Relaxed point defects in BeCdGe2P4 (I-4)

Each is one defect in a periodic cell, named by the atoms that it adds and removes. Nearby atoms may have rearranged, and its site needn't be the most stable one. Unless it was free, the lattice is the bulk crystal's, which may come from another functional.

One interstitial Ge atom (Be6Cd6Ge13P24, charge +4), loosely relaxed in r2SCAN:
49
Lattice="2.7213 -8.1639 -5.3681 2.7213 8.1639 -5.3681 8.1639 -2.7213 5.3681" pbc="T T T"
Be 5.437 0.003 -10.698
Cd 5.433 -2.555 -8.126
Cd 5.398 2.669 -8.028
Ge 8.145 -0.002 -7.93
P 6.913 -4.209 -6.601
P 9.442 -1.317 -6.593
P 6.941 1.378 -6.563
P 3.948 4.1 -6.588
P 3.966 -1.359 -6.547
Ge 5.148 -5.474 -5.459
Be 8.211 -2.586 -5.377
Ge 5.468 0.003 -5.371
Ge 10.861 0.013 -5.305
Be 2.78 2.728 -5.343
Be 8.171 2.73 -5.344
Ge 8.164 -5.438 -5.067
P 6.603 -7.006 -4.304
P 9.721 -3.888 -4.234
P 4.112 1.451 -4.163
P 6.817 3.995 -4.181
P 4.203 7.004 -4.167
P 3.999 -3.963 -4.142
P 12.16 -1.551 -4.119
P 6.755 -1.531 -4.144
P 9.528 1.532 -4.101
Cd 8.239 -0.119 -2.765
Ge 5.47 2.73 -2.84
Ge 5.393 -2.754 -2.733
Cd 2.685 -0.009 -2.743
Ge 10.913 -2.662 -2.513
Cd 8.157 -5.436 -2.367
P 4.173 -1.402 -1.328
P 1.103 1.293 -1.326
P 9.779 4.129 -1.294
P 9.692 -6.879 -1.197
P 6.592 -4.009 -1.219
P 6.722 1.499 -1.204
P 9.637 -1.343 -1.137
Be 5.391 -0.15 -0.078
Be 10.857 -5.424 0.002
Ge 2.739 -2.724 -0.049
Ge 8.125 -2.711 0.013
Ge 8.459 2.748 -0.037
P 9.478 -4.22 1.176
P 6.776 -1.208 1.196
P 9.597 1.187 1.295
Ge 8.11 -0.012 2.641
Ge 8.223 -5.447 2.672
Cd 5.453 -2.722 2.687

One interstitial Ge atom (Be6Cd6Ge13P24, charge +2), loosely relaxed in r2SCAN:
49
Lattice="2.7213 -8.1639 -5.3681 2.7213 8.1639 -5.3681 8.1639 -2.7213 5.3681" pbc="T T T"
Cd 5.449 -2.696 -8.096
Cd 5.423 2.689 -8.054
Ge 8.163 -0.034 -7.989
P 6.925 -4.081 -6.623
P 3.96 -1.358 -6.618
P 9.397 -1.37 -6.568
P 6.947 1.354 -6.593
P 3.953 4.121 -6.619
Ge 5.424 -5.371 -5.398
Be 8.139 -2.753 -5.373
Ge 5.444 -0.002 -5.394
Be 2.762 2.71 -5.412
Be 2.765 -8.108 -5.339
Ge 10.857 -0.015 -5.328
Be 8.101 2.723 -5.302
P 6.735 -6.937 -4.181
P 4.052 -3.955 -4.155
P 9.565 -4.017 -4.204
P 6.766 -1.515 -4.169
P 4.109 1.495 -4.18
Ge 9.195 -6.529 -4.08
P 12.189 -1.532 -4.14
P 9.539 1.518 -4.131
P 6.743 3.978 -4.137
P 4.128 6.978 -4.148
Cd 2.664 0.055 -2.755
Ge 10.87 -2.771 -2.672
Ge 5.355 -2.656 -2.736
Cd 8.178 -0.053 -2.741
Ge 5.398 2.758 -2.719
Cd 7.763 -5.413 -2.233
P 9.812 4.202 -1.351
P 9.674 -1.383 -1.264
P 4.136 -1.331 -1.301
P 6.73 1.454 -1.319
P 9.641 -6.836 -1.242
P 1.241 1.398 -1.209
P 6.448 -3.854 -1.076
Ge 8.384 2.837 -0.18
Be 5.446 -0.105 -0.113
Be 10.896 -5.429 -0.04
Ge 2.705 -2.694 -0.024
Ge 8.204 -2.7 -0.016
P 9.53 -4.222 1.158
P 6.863 -1.237 1.2
P 9.565 1.225 1.159
Ge 8.226 -5.43 2.634
Cd 5.423 -2.69 2.641
Ge 8.221 -0.01 2.664

One interstitial Ge atom (Be6Cd6Ge13P24, charge +3, atomic moments summing to 0.5 μB), relaxed in r2SCAN:
49
Lattice="2.7213 -8.1639 -5.3681 2.7213 8.1639 -5.3681 8.1639 -2.7213 5.3681" pbc="T T T"
Be 5.441 0 -10.703
Cd 5.419 -2.593 -8.125
Cd 5.402 2.676 -8.019
Ge 8.134 -0.021 -7.939
P 6.886 -4.153 -6.627
P 3.96 -1.36 -6.56
P 9.427 -1.338 -6.584
P 6.941 1.366 -6.561
P 3.948 4.109 -6.59
Ge 5.184 -5.436 -5.417
Be 8.172 -2.608 -5.367
Ge 5.451 0.004 -5.366
Be 2.766 2.726 -5.364
Ge 10.876 0 -5.322
Ge 8.162 -5.455 -5.138
P 6.632 -6.986 -4.247
P 9.665 -3.92 -4.189
P 4.095 1.467 -4.173
P 6.817 3.987 -4.19
P 4.178 6.982 -4.158
P 3.992 -3.94 -4.121
P 6.749 -1.514 -4.14
P 12.189 -1.537 -4.12
P 9.552 1.526 -4.128
Cd 8.244 -0.094 -2.773
Ge 5.463 2.733 -2.831
Ge 5.399 -2.739 -2.715
Cd 2.694 0.011 -2.721
Cd 8.172 5.434 -2.679
Ge 10.921 -2.679 -2.555
Cd 8.163 -5.434 -2.401
P 4.19 -1.378 -1.304
P 1.129 1.322 -1.29
P 6.743 1.433 -1.262
P 9.754 4.109 -1.274
P 9.695 -6.877 -1.196
P 6.603 -4.014 -1.212
P 9.648 -1.359 -1.175
Be 5.423 -0.123 -0.06
Be 5.455 -5.438 0.016
Be 10.855 -5.416 0.008
Ge 2.74 -2.714 -0.045
Ge 8.137 -2.706 0.013
Ge 8.409 2.72 -0.025
P 9.489 -4.204 1.191
P 6.789 -1.217 1.209
P 9.59 1.18 1.268
Ge 8.13 -0.01 2.649
Ge 8.216 -5.439 2.671

One interstitial Ge atom (Be6Cd6Ge13P24, charge +1, atomic moments summing to 0.5 μB), loosely relaxed in r2SCAN:
49
Lattice="2.7213 -8.1639 -5.3681 2.7213 8.1639 -5.3681 8.1639 -2.7213 5.3681" pbc="T T T"
Cd 5.475 -2.703 -8.079
Cd 5.423 2.67 -8.068
Ge 8.18 -0.017 -7.992
P 6.933 -4.089 -6.599
P 3.951 -1.356 -6.64
P 9.4 -1.364 -6.571
P 6.943 1.345 -6.587
P 3.958 4.107 -6.628
Be 2.769 -8.112 -5.359
Ge 5.417 -5.379 -5.397
Be 2.742 -2.702 -5.41
Be 8.099 -2.713 -5.36
Ge 5.434 -0.011 -5.38
Be 2.798 2.662 -5.423
Ge 10.878 -0.008 -5.347
Be 8.091 2.716 -5.298
P 6.75 -6.916 -4.174
P 6.763 -1.502 -4.161
P 4.097 1.482 -4.187
P 4.058 -3.952 -4.147
P 9.382 -3.957 -4.14
P 12.179 -1.552 -4.147
P 9.549 1.518 -4.147
P 6.737 3.971 -4.121
P 4.133 6.985 -4.142
Ge 10.824 -2.785 -2.691
Ge 5.364 -2.665 -2.723
Cd 8.198 -0.042 -2.739
Cd 2.653 0.062 -2.742
Ge 5.383 2.742 -2.715
Cd 7.909 -5.281 -2.254
P 9.667 -1.392 -1.254
P 4.12 -1.347 -1.301
P 6.697 1.421 -1.334
P 9.822 4.164 -1.338
P 9.652 -6.824 -1.24
P 1.213 1.415 -1.226
P 6.442 -3.877 -1.063
Be 5.422 -0.12 -0.142
Ge 8.457 2.768 -0.085
Ge 2.697 -2.71 -0.018
Ge 8.181 -2.692 0.008
Ge 6.416 1.737 1.126
P 9.538 -4.22 1.156
P 6.841 -1.214 1.207
P 9.701 1.136 1.178
Ge 8.23 -5.433 2.628
Ge 8.215 0.041 2.632
Cd 5.439 -2.712 2.666

P in place of one Be atom (Be5Cd6Ge12P25, charge +3), relaxed in r2SCAN:
48
Lattice="2.7213 -8.1639 -5.3681 2.7213 8.1639 -5.3681 8.1639 -2.7213 5.3681" pbc="T T T"
Cd 5.38 -2.771 -8.01
P 6.942 -4.105 -6.604
P 3.956 -1.359 -6.568
P 9.349 -1.35 -6.614
P 3.928 4.093 -6.602
P 6.925 1.365 -6.543
Be 2.735 -2.741 -5.369
Be 2.724 2.705 -5.365
Ge 5.475 -5.415 -5.302
Be 8.13 -2.707 -5.348
Ge 5.428 -0.001 -5.341
P 6.79 -6.952 -4.147
P 4.1 -3.943 -4.136
P 9.536 -3.933 -4.146
P 6.77 -1.492 -4.133
P 12.222 -1.476 -4.105
P 4.1 1.516 -4.132
P 9.55 1.493 -4.129
P 6.768 3.95 -4.13
P 4.083 6.918 -4.094
Cd 8.156 -5.437 -2.69
Ge 5.459 -2.727 -2.68
Cd 2.764 -0.07 -2.75
Cd 8.169 -0.018 -2.693
Ge 5.441 2.718 -2.671
Ge 5.437 -8.071 -2.642
Cd 2.775 -5.417 -2.648
Ge 10.875 -2.798 -2.643
P 9.676 -6.821 -1.254
P 9.691 -1.371 -1.254
P 1.259 1.356 -1.287
P 9.632 4.068 -1.281
P 6.667 -4.074 -1.237
P 4.238 -1.371 -1.241
P 6.685 1.382 -1.246
Ge 8.128 -8.117 -0.092
Ge 2.754 -2.747 -0.077
Ge 8.179 -2.733 -0.058
Be 5.458 -5.418 0.022
Be 5.457 0.002 -0.008
Ge 8.115 2.688 0.071
P 9.52 -4.221 1.173
P 6.831 -1.252 1.169
P 9.508 1.194 1.229
Ge 8.24 -5.447 2.636
Cd 5.406 -2.655 2.628
Ge 8.093 -0.013 2.64
P 8.164 -2.721 5.362

P in place of one Be atom (Be5Cd6Ge12P25, charge +1), relaxed in r2SCAN:
48
Lattice="2.7213 -8.1639 -5.3681 2.7213 8.1639 -5.3681 8.1639 -2.7213 5.3681" pbc="T T T"
P 5.464 -0.006 -10.493
Cd 5.448 -2.724 -8.074
Ge 8.12 -0.02 -8.101
P 3.961 -1.314 -6.653
P 6.911 1.35 -6.66
P 6.946 -4.116 -6.633
P 9.335 -1.296 -6.615
P 3.961 4.069 -6.591
Be 2.742 -2.708 -5.41
Be 8.146 -2.705 -5.392
Ge 5.44 0.013 -5.397
Ge 10.687 0.177 -5.361
Ge 5.459 -5.438 -5.341
Be 2.728 2.713 -5.344
P 12.033 -1.314 -4.25
P 6.773 -6.962 -4.151
P 4.113 -3.933 -4.167
P 9.533 -3.918 -4.153
P 6.792 -1.481 -4.176
P 4.261 6.723 -4.245
P 4.104 1.482 -4.118
P 9.417 1.639 -4.081
P 6.924 3.835 -4.097
Cd 2.689 -5.447 -2.757
Cd 8.171 -5.447 -2.723
Ge 5.484 -2.719 -2.722
Ge 10.876 -2.683 -2.711
Cd 2.744 -0.075 -2.671
Cd 8.148 -0.005 -2.678
Ge 5.477 2.685 -2.676
Cd 8.15 5.491 -2.641
P 6.684 -4.065 -1.268
P 9.628 -6.801 -1.215
P 4.275 -1.426 -1.244
P 9.671 -1.362 -1.234
P 1.198 1.326 -1.218
P 6.679 1.373 -1.191
P 9.704 4.11 -1.18
Be 5.45 -5.438 -0.065
Ge 2.909 -2.891 -0.014
Ge 8.168 -2.726 -0.03
Be 5.447 -0.019 0.009
Ge 8.151 2.708 0.083
P 9.52 -4.221 1.192
P 6.811 -1.257 1.215
P 9.488 1.182 1.277
Ge 8.226 -5.416 2.7
Ge 8.067 -0.022 2.715

P in place of one Cd atom (Be6Cd5Ge12P25, charge +3), loosely relaxed in r2SCAN:
48
Lattice="2.7213 -8.1639 -5.3681 2.7213 8.1639 -5.3681 8.1639 -2.7213 5.3681" pbc="T T T"
Cd 5.45 -2.733 -8.054
P 6.796 1.44 -6.762
P 4.073 3.981 -6.76
P 6.912 -4.09 -6.558
P 3.933 -1.416 -6.561
P 9.359 -1.292 -6.562
Ge 5.443 -5.515 -5.378
Be 8.151 -2.711 -5.356
Ge 5.328 -0.004 -5.36
Be 2.744 2.656 -5.398
P 9.658 -3.864 -4.201
P 6.691 -1.536 -4.189
P 9.47 1.483 -4.189
P 4.121 6.89 -4.164
P 6.84 -6.907 -4.149
P 4.076 1.5 -4.117
P 6.773 3.937 -4.099
P 3.992 -4.075 -3.995
P 12.328 -1.401 -4.005
Ge 5.477 -8.152 -2.772
P 2.712 -5.46 -2.713
Cd 8.222 -5.35 -2.733
Cd 2.702 -0.028 -2.688
Cd 8.111 -0.049 -2.717
Cd 8.179 5.444 -2.65
Ge 5.413 -2.71 -2.604
Ge 10.892 -2.741 -2.581
Ge 5.416 2.711 -2.643
P 9.689 -6.798 -1.288
P 6.682 -4.057 -1.241
P 9.636 -1.371 -1.235
P 4.229 -1.333 -1.21
P 1.224 1.373 -1.244
P 6.678 1.373 -1.235
P 9.731 4.022 -1.207
Ge 8.171 -8.061 -0.039
Be 10.808 -5.491 0.04
Be 5.394 -5.367 -0.038
Ge 2.814 -2.729 -0.008
Ge 8.143 -2.703 0.005
Be 0.091 0.012 0.025
Be 5.491 0.012 0.02
Ge 8.194 2.7 -0.029
P 9.491 -4.212 1.203
P 6.827 -1.224 1.249
P 9.554 1.226 1.186
Ge 8.145 -5.449 2.588
Ge 8.208 -0.001 2.652

P in place of one Cd atom (Be6Cd5Ge12P25, charge +2, atomic moments summing to 0.5 μB), loosely relaxed in r2SCAN:
48
Lattice="2.7213 -8.1639 -5.3681 2.7213 8.1639 -5.3681 8.1639 -2.7213 5.3681" pbc="T T T"
Cd 5.448 -2.731 -8.051
P 5.427 2.751 -8.025
P 3.962 4.065 -6.768
P 6.937 1.291 -6.689
P 6.919 -4.097 -6.56
P 3.942 -1.39 -6.566
P 9.413 -1.346 -6.555
Ge 5.43 -5.506 -5.374
Ge 5.401 -0.021 -5.373
Be 2.8 -8.124 -5.325
Be 8.167 -2.723 -5.344
P 9.648 -3.878 -4.166
P 6.705 -1.559 -4.161
P 4.102 1.497 -4.158
P 9.486 1.491 -4.169
P 4.124 6.899 -4.155
P 6.822 -6.925 -4.146
P 6.766 3.937 -4.139
P 3.971 -4.057 -4.042
P 12.343 -1.346 -3.998
Ge 5.515 -8.211 -2.731
Cd 8.202 -5.369 -2.729
Cd 2.718 -0.015 -2.72
Cd 8.116 -0.045 -2.715
Ge 5.418 2.718 -2.668
Ge 5.391 -2.74 -2.621
Ge 10.917 -2.709 -2.598
P 9.675 -6.804 -1.278
P 1.23 1.365 -1.255
P 6.661 -4.074 -1.236
P 9.641 -1.369 -1.236
P 4.216 -1.347 -1.224
P 6.678 1.386 -1.243
P 9.695 4.081 -1.196
Ge 8.177 -8.084 -0.017
Be 10.813 -5.471 0.024
Be 5.405 -5.426 -0.031
Ge 2.761 -2.734 -0.035
Ge 8.137 -2.706 -0.013
Be 5.476 0.017 0.003
Be 10.902 -0.033 -0.04
Ge 8.19 2.717 -0.021
P 9.474 -4.205 1.2
P 6.826 -1.218 1.229
P 9.543 1.225 1.193
Ge 8.109 -5.4 2.618
Cd 5.456 -2.729 2.681
Ge 8.194 0 2.658

Be in place of one P atom (Be7Cd6Ge12P23, charge +1), loosely relaxed in r2SCAN:
48
Lattice="2.7213 -8.1639 -5.3681 2.7213 8.1639 -5.3681 8.1639 -2.7213 5.3681" pbc="T T T"
Cd 5.531 -2.753 -7.965
Ge 8.18 -0.019 -8.038
P 7.103 -4.232 -6.593
P 3.925 -1.351 -6.62
P 9.409 -1.338 -6.587
P 6.951 1.335 -6.609
P 3.916 4.087 -6.618
Ge 5.475 -5.463 -5.407
Be 2.726 -2.727 -5.365
Ge 5.413 -0.007 -5.43
Ge 5.374 5.425 -5.369
Be 2.749 -8.123 -5.342
Be 8.229 -2.727 -5.35
Ge 10.876 0.014 -5.345
P 4.03 1.47 -4.254
P 4.13 -3.966 -4.172
P 6.745 -1.494 -4.172
P 6.771 3.95 -4.183
P 6.814 -6.962 -4.146
P 9.597 -3.918 -4.124
P 12.224 -1.468 -4.127
P 9.518 1.549 -4.123
P 4.098 6.94 -4.115
Ge 5.463 2.562 -2.867
Cd 8.126 -0.002 -2.754
Cd 2.74 -5.43 -2.688
Cd 8.204 -5.432 -2.709
Ge 5.45 -2.745 -2.704
Ge 10.878 -2.673 -2.671
Cd 2.707 0.006 -2.716
Cd 8.156 5.406 -2.671
P 6.669 -4.079 -1.258
P 4.167 -1.436 -1.268
P 9.649 -6.816 -1.212
P 9.599 -1.331 -1.226
P 1.239 1.376 -1.236
Be 6.67 1.873 -1.192
P 9.719 4.121 -1.2
Be 5.433 -5.42 -0.016
Ge 8.156 -2.749 -0.028
Be 10.837 0.032 -0.008
Ge 8.258 2.743 0.043
Be 5.193 -0.379 0.238
P 9.496 -4.231 1.215
P 6.858 -1.222 1.21
P 9.564 1.239 1.304
Ge 8.16 -5.412 2.703
Ge 8.172 0.027 2.707

Be in place of one P atom (Be7Cd6Ge12P23, charge -3), loosely relaxed in r2SCAN:
48
Lattice="2.7213 -8.1639 -5.3681 2.7213 8.1639 -5.3681 8.1639 -2.7213 5.3681" pbc="T T T"
Cd 5.412 -2.499 -8.163
Cd 5.476 2.703 -7.973
P 6.939 -3.884 -6.773
P 3.851 -1.334 -6.56
P 9.341 -1.305 -6.555
P 3.908 4.09 -6.564
P 6.861 1.254 -6.479
Ge 5.661 -5.44 -5.605
Be 2.743 -2.869 -5.383
Be 2.786 -8.129 -5.34
Be 8.146 -2.682 -5.348
Ge 5.317 0.01 -5.279
Ge 10.806 -0.034 -5.277
Be 8.091 2.662 -5.293
P 4.197 -4.144 -4.223
P 9.553 -3.881 -4.113
P 6.734 -1.496 -4.1
P 12.231 -1.485 -4.086
P 3.994 1.561 -4.1
P 6.757 3.973 -4.137
P 4.269 7.1 -4.131
P 9.39 1.391 -3.95
Cd 8.156 -5.56 -2.811
Ge 5.663 -7.848 -2.657
Ge 5.449 -2.876 -2.746
Cd 2.705 -0.064 -2.704
Ge 5.452 2.73 -2.668
Ge 10.823 -2.663 -2.646
Ge 10.817 2.694 -2.633
Cd 8.112 5.429 -2.59
Cd 7.628 0.048 -2.246
P 6.667 -4.225 -1.261
P 4.236 -1.513 -1.331
P 1.254 1.386 -1.264
P 9.598 -6.898 -1.231
P 9.562 -1.342 -1.219
P 9.687 4.091 -1.147
Be 6.319 1.623 -0.994
Be 5.727 -0.383 -0.28
Ge 8.044 2.723 -0.075
Ge 8.218 -2.872 -0.02
Ge 2.709 -2.702 0.009
Be 10.795 0.018 0.047
P 4.764 1.362 0.451
P 9.529 -4.383 1.228
P 6.883 -1.417 1.226
P 9.46 1.307 1.253
Ge 8.161 -0.027 2.649

Be in place of one P atom (Be7Cd6Ge12P23, charge -2, atomic moments summing to 0.6 μB), loosely relaxed in r2SCAN:
48
Lattice="2.7213 -8.1639 -5.3681 2.7213 8.1639 -5.3681 8.1639 -2.7213 5.3681" pbc="T T T"
Cd 5.409 -2.533 -8.134
Cd 5.471 2.717 -8.007
P 6.937 -3.925 -6.74
P 3.869 -1.31 -6.571
P 9.372 -1.318 -6.572
P 6.928 1.302 -6.551
P 3.903 4.075 -6.578
Ge 5.602 -5.436 -5.58
Be 2.775 -8.128 -5.355
Be 2.738 -2.83 -5.389
Ge 5.43 5.424 -5.378
Be 8.148 -2.692 -5.35
Ge 5.376 0.014 -5.328
Ge 10.815 -0.008 -5.288
Be 8.131 2.675 -5.3
P 4.18 -4.099 -4.223
P 4.238 7.057 -4.155
P 9.564 -3.875 -4.123
P 6.762 -1.473 -4.098
P 12.227 -1.474 -4.105
P 4.049 1.554 -4.138
P 6.761 3.955 -4.133
P 9.391 1.399 -3.956
Cd 8.175 -5.504 -2.786
Ge 5.636 -7.984 -2.706
Ge 5.455 -2.848 -2.749
Ge 10.831 -2.645 -2.653
Cd 2.732 -0.049 -2.738
Ge 5.474 2.701 -2.655
Ge 10.82 2.696 -2.64
Cd 8.137 5.402 -2.604
Cd 7.615 0.072 -2.22
P 6.669 -4.189 -1.254
P 4.216 -1.512 -1.331
P 1.257 1.371 -1.285
P 9.609 -6.875 -1.237
P 9.561 -1.328 -1.219
P 9.686 4.075 -1.146
Be 6.271 1.628 -0.895
Be 5.663 -0.38 -0.234
Ge 8.064 2.704 -0.057
Ge 8.216 -2.847 -0.021
Be 10.811 0.011 0.041
P 4.603 1.292 0.61
P 9.519 -4.358 1.228
P 6.872 -1.403 1.234
P 9.478 1.286 1.26
Ge 8.158 -0.028 2.652

Be in place of one Ge atom (Be7Cd6Ge11P24, charge -2), loosely relaxed in r2SCAN:
48
Lattice="2.7213 -8.1639 -5.3681 2.7213 8.1639 -5.3681 8.1639 -2.7213 5.3681" pbc="T T T"
Be 5.451 -0.002 -10.707
Cd 5.382 -2.674 -7.987
Ge 8.136 0.041 -7.994
Cd 5.505 2.663 -7.989
P 6.948 -4.1 -6.61
P 9.393 -1.351 -6.596
P 3.951 4.096 -6.598
P 3.997 -1.259 -6.482
P 6.893 1.25 -6.486
Ge 5.443 -5.433 -5.377
Be 2.758 -2.698 -5.389
Be 5.441 -0.003 -5.37
Ge 10.886 -0.014 -5.357
Be 8.138 2.696 -5.4
Be 8.134 -2.704 -5.323
Be 2.748 2.695 -5.328
P 6.689 -1.452 -4.258
P 4.186 1.443 -4.263
P 6.77 -6.952 -4.142
P 4.093 -3.966 -4.127
P 9.553 -3.94 -4.135
P 12.223 -1.507 -4.108
P 9.54 1.49 -4.139
P 6.776 3.941 -4.142
P 4.112 6.933 -4.111
Cd 8.108 -0.068 -2.757
Cd 2.774 0.054 -2.757
Cd 8.16 -5.448 -2.691
Ge 5.49 -2.694 -2.738
Ge 5.383 2.687 -2.734
Cd 8.162 5.434 -2.689
Ge 10.916 -2.771 -2.621
P 4.225 -1.381 -1.263
P 6.66 1.377 -1.267
P 9.666 -6.828 -1.223
P 6.653 -4.063 -1.237
P 9.655 -1.361 -1.247
P 1.231 1.362 -1.238
P 9.67 4.057 -1.224
Ge 2.726 -2.71 -0.007
Ge 8.167 -2.72 -0.027
Be 5.439 0.005 -0.014
Ge 8.143 2.713 -0.008
P 9.503 -4.215 1.222
P 6.827 -1.226 1.22
P 9.506 1.232 1.231
Ge 8.172 -5.449 2.684
Ge 8.168 -0.002 2.687

Be in place of one Ge atom (Be7Cd6Ge11P24, charge -1, atomic moments summing to 0.6 μB), loosely relaxed in r2SCAN:
48
Lattice="2.7213 -8.1639 -5.3681 2.7213 8.1639 -5.3681 8.1639 -2.7213 5.3681" pbc="T T T"
Be 5.452 -0.001 -10.714
Cd 5.385 -2.672 -7.982
Ge 8.136 0.047 -8.022
Cd 5.505 2.667 -7.983
P 6.949 -4.104 -6.603
P 9.379 -1.34 -6.59
P 3.944 4.093 -6.587
P 3.981 -1.25 -6.464
P 6.905 1.24 -6.47
Ge 5.44 -5.436 -5.384
Be 2.753 -2.703 -5.391
Be 5.445 -0.002 -5.387
Ge 10.891 -0.011 -5.366
Be 8.137 2.699 -5.401
Be 8.137 -2.702 -5.335
Be 2.742 2.696 -5.333
P 4.179 1.432 -4.258
P 6.7 -1.444 -4.246
P 6.776 -6.941 -4.145
P 4.092 -3.972 -4.124
P 9.545 -3.95 -4.143
P 12.231 -1.501 -4.109
P 9.538 1.482 -4.135
P 6.78 3.951 -4.139
P 4.102 6.93 -4.112
Ge 5.389 2.689 -2.752
Cd 8.16 -5.445 -2.685
Ge 10.919 -2.778 -2.656
Ge 5.484 -2.692 -2.746
Cd 8.115 -0.066 -2.742
Cd 2.776 0.053 -2.745
Cd 8.162 5.441 -2.682
P 4.228 -1.382 -1.253
P 6.653 1.378 -1.259
P 9.669 -6.825 -1.222
P 6.647 -4.064 -1.234
P 9.671 -1.38 -1.236
P 1.228 1.36 -1.237
P 9.672 4.058 -1.221
Ge 2.725 -2.711 -0.01
Ge 8.163 -2.726 -0.028
Be 5.44 0.004 -0.013
Ge 8.148 2.711 -0.017
P 9.509 -4.21 1.228
P 6.825 -1.23 1.222
P 9.508 1.238 1.24
Ge 8.173 -5.448 2.672
Ge 8.168 -0.004 2.681

Cd in place of one P atom (Be6Cd7Ge12P23, charge +1), loosely relaxed in r2SCAN:
48
Lattice="2.7213 -8.1639 -5.3681 2.7213 8.1639 -5.3681 8.1639 -2.7213 5.3681" pbc="T T T"
Ge 8.147 0.004 -8.021
Cd 5.57 -2.696 -7.905
P 7.096 -4.196 -6.583
P 3.931 -1.313 -6.615
P 9.408 -1.318 -6.6
P 6.925 1.365 -6.603
P 3.865 4.071 -6.625
Be 2.77 -8.096 -5.359
Ge 5.472 -5.431 -5.425
Be 2.735 -2.699 -5.38
Be 8.224 -2.729 -5.361
Ge 5.399 0.028 -5.407
Ge 5.331 5.366 -5.357
P 4.118 -3.957 -4.181
P 6.715 -1.513 -4.191
P 12.232 -1.445 -4.154
P 4.033 1.509 -4.241
P 9.548 1.574 -4.165
P 6.781 -6.947 -4.135
P 9.623 -3.889 -4.133
P 6.755 3.924 -4.142
P 4.098 6.952 -4.128
Cd 8.25 -0.098 -2.908
Ge 5.455 2.545 -2.769
Cd 2.723 -5.406 -2.696
Cd 8.22 -5.408 -2.743
Ge 5.431 -2.751 -2.702
Ge 10.898 -2.649 -2.683
Cd 2.719 0.027 -2.729
P 6.666 -4.082 -1.272
P 4.093 -1.492 -1.268
P 1.25 1.402 -1.256
P 9.667 -6.783 -1.24
P 9.61 -1.329 -1.225
P 9.743 4.183 -1.247
Cd 6.625 1.137 -0.864
Ge 8.155 -2.749 -0.058
Ge 8.178 -8.124 -0.018
Be 5.419 -5.41 -0.02
Be 10.812 0.047 0.007
Ge 8.342 2.809 0.064
Be 5.011 -0.485 0.317
P 6.886 -1.124 1.127
P 9.504 -4.208 1.203
P 9.653 1.3 1.347
Cd 5.433 -2.698 2.641
Ge 8.163 -5.385 2.687
Ge 8.219 0.088 2.69

Cd in place of one P atom (Be6Cd7Ge12P23, charge +3), relaxed in r2SCAN:
48
Lattice="2.7213 -8.1639 -5.3681 2.7213 8.1639 -5.3681 8.1639 -2.7213 5.3681" pbc="T T T"
Cd 5.538 -2.685 -7.955
Ge 8.136 0.005 -8.019
P 7.041 -4.178 -6.578
P 3.931 -1.327 -6.594
P 9.397 -1.312 -6.599
P 6.924 1.372 -6.61
P 3.882 4.079 -6.607
Ge 5.437 -5.456 -5.405
Be 2.737 -2.713 -5.364
Be 8.216 -2.716 -5.388
Ge 5.447 0.014 -5.419
Ge 5.341 5.411 -5.378
Be 2.753 -8.075 -5.341
P 4.111 -3.965 -4.171
P 9.593 -3.923 -4.152
P 6.738 -1.526 -4.18
P 12.212 -1.449 -4.157
P 4.103 1.488 -4.183
P 9.541 1.574 -4.165
P 6.791 3.97 -4.177
P 6.766 -6.949 -4.13
P 4.088 6.958 -4.139
Cd 8.304 -0.122 -2.909
Ge 5.439 2.726 -2.801
Cd 2.713 -5.415 -2.695
Cd 8.199 -5.438 -2.723
Ge 5.437 -2.758 -2.707
Ge 10.919 -2.678 -2.693
Cd 2.708 0.032 -2.73
P 6.663 -4.086 -1.276
P 4.119 -1.464 -1.288
P 1.235 1.384 -1.261
P 9.744 4.178 -1.296
P 9.654 -6.778 -1.217
P 9.625 -1.366 -1.21
Cd 6.648 1.122 -0.874
Ge 8.149 -2.773 -0.051
Ge 8.159 -8.121 -0.013
Be 5.428 -5.414 -0.035
Be 10.855 0.009 -0.014
Ge 8.461 2.927 0.141
Be 5.001 -0.498 0.365
P 6.884 -1.144 1.137
P 9.515 -4.21 1.208
P 9.565 1.234 1.288
Cd 5.411 -2.667 2.647
Ge 8.189 -5.416 2.665
Ge 8.156 0.059 2.727

Cd in place of one P atom (Be6Cd7Ge12P23, charge +2, atomic moments summing to 0.6 μB), relaxed in r2SCAN:
48
Lattice="2.7213 -8.1639 -5.3681 2.7213 8.1639 -5.3681 8.1639 -2.7213 5.3681" pbc="T T T"
Ge 8.139 0.005 -8.018
Cd 5.552 -2.689 -7.935
P 7.063 -4.187 -6.584
P 3.928 -1.323 -6.607
P 9.4 -1.314 -6.599
P 6.922 1.369 -6.605
P 3.875 4.075 -6.616
Be 2.76 -8.086 -5.352
Ge 5.455 -5.444 -5.412
Be 2.735 -2.706 -5.369
Be 8.216 -2.722 -5.376
Ge 5.418 0.02 -5.416
Ge 5.336 5.389 -5.366
P 4.115 -3.96 -4.174
P 6.723 -1.518 -4.188
P 12.225 -1.446 -4.157
P 4.069 1.498 -4.207
P 9.546 1.575 -4.167
P 6.775 3.949 -4.16
P 6.772 -6.948 -4.128
P 9.599 -3.904 -4.139
P 4.093 6.957 -4.135
Cd 8.282 -0.115 -2.916
Ge 5.454 2.636 -2.78
Cd 2.717 -5.41 -2.696
Cd 8.207 -5.423 -2.729
Ge 5.436 -2.755 -2.703
Ge 10.912 -2.666 -2.694
Cd 2.714 0.027 -2.725
P 6.666 -4.082 -1.271
P 4.11 -1.478 -1.275
P 1.243 1.393 -1.257
P 9.743 4.183 -1.274
P 9.66 -6.779 -1.227
P 9.623 -1.347 -1.221
Cd 6.642 1.119 -0.877
Ge 8.156 -2.758 -0.056
Ge 8.169 -8.123 -0.017
Be 5.423 -5.411 -0.028
Be 10.838 0.026 -0.004
Ge 8.39 2.87 0.097
Be 5.008 -0.492 0.349
P 6.888 -1.134 1.134
P 9.509 -4.207 1.207
P 9.609 1.263 1.317
Cd 5.422 -2.68 2.644
Ge 8.177 -5.401 2.676
Ge 8.186 0.072 2.712
